Relaxed crystal structures

YPdAl2 (Cmcm), relaxed in r2SCAN:
{"group": "Cmcm", "cell": {"a": 4.269, "b": 10.305, "c": 6.917}, "sites": [["Y", "4c", 0, 0.4309, 0.25], ["Pd", "4c", 0, 0.7111, 0.25], ["Al", "8f", 0, 0.1464, 0.0539]]}

YThPt2 (Amm2), relaxed in r2SCAN:
{"group": "Amm2", "cell": {"a": 4.455, "b": 3.834, "c": 10.91}, "sites": [["Y", "2a", 0, 0, 0.138], ["Pt", "2a", 0, 0, 0.4063], ["Th", "2b", 0.5, 0, 0.8633], ["Pt", "2b", 0.5, 0, 0.5913]]}

YPaPt2 (Amm2), relaxed in r2SCAN:
{"group": "Amm2", "cell": {"a": 4.437, "b": 3.7, "c": 10.755}, "sites": [["Y", "2a", 0, 0, 0.138], ["Pt", "2a", 0, 0, 0.4026], ["Pa", "2b", 0.5, 0, 0.8637], ["Pt", "2b", 0.5, 0, 0.5892]]}

YPaPt2 (Pmma), relaxed in r2SCAN:
{"group": "Pmma", "cell": {"a": 4.398, "b": 3.763, "c": 10.727}, "sites": [["Y", "2e", 0.25, 0, 0.1319], ["Pt", "2f", 0.25, 0.5, 0.9037], ["Pa", "2f", 0.25, 0.5, 0.6444], ["Pt", "2e", 0.25, 0, 0.4088]]}

YPaPt2 (Pmc21), relaxed in r2SCAN:
{"group": "Pmc2_1", "cell": {"a": 4.49, "b": 5.633, "c": 6.966}, "sites": [["Y", "2a", 0, 0.9037, 0.18], ["Pt", "2a", 0, 0.4227, 0.0442], ["Pa", "2b", 0.5, 0.6037, 0.8115], ["Pt", "2b", 0.5, 0.0963, 0.9528]]}

YPaPt2 (Pmmn), relaxed in r2SCAN:
{"group": "Pmmn", "origin": 2, "cell": {"a": 4.422, "b": 3.717, "c": 10.855}, "sites": [["Y", "2a", 0.25, 0.25, 0.8951], ["Pt", "2a", 0.25, 0.25, 0.1688], ["Pa", "2b", 0.25, 0.75, 0.3787], ["Pt", "2b", 0.25, 0.75, 0.6451]]}

YHfPt2 (Pmmn), relaxed in r2SCAN:
{"group": "Pmmn", "origin": 2, "cell": {"a": 4.401, "b": 3.549, "c": 10.422}, "sites": [["Y", "2a", 0.25, 0.25, 0.8863], ["Pt", "2a", 0.25, 0.25, 0.1769], ["Hf", "2b", 0.25, 0.75, 0.3922], ["Pt", "2b", 0.25, 0.75, 0.645]]}

YPaPt2 (Pmmn), relaxed in PBEsol:
{"group": "Pmmn", "origin": 2, "cell": {"a": 4.409, "b": 3.67, "c": 10.713}, "sites": [["Y", "2a", 0.25, 0.25, 0.8951], ["Pt", "2a", 0.25, 0.25, 0.1692], ["Pa", "2b", 0.25, 0.75, 0.3804], ["Pt", "2b", 0.25, 0.75, 0.6469]]}

YPaPt2 (Fm-3m), relaxed in r2SCAN:
{"group": "Fm-3m", "cell": {"a": 7.015}, "sites": [["Y", "4a", 0, 0, 0], ["Pa", "4b", 0.5, 0.5, 0.5], ["Pt", "8c", 0.25, 0.25, 0.25]]}

YPaPt2 (Pmn21), relaxed in r2SCAN:
{"group": "Pmn2_1", "cell": {"a": 4.405, "b": 7.164, "c": 5.653}, "sites": [["Y", "2a", 0, 0.9352, 0.135], ["Pa", "2a", 0, 0.4252, 0.3298], ["Pt", "2a", 0, 0.7877, 0.6466], ["Pt", "2a", 0, 0.3147, 0.8173]]}
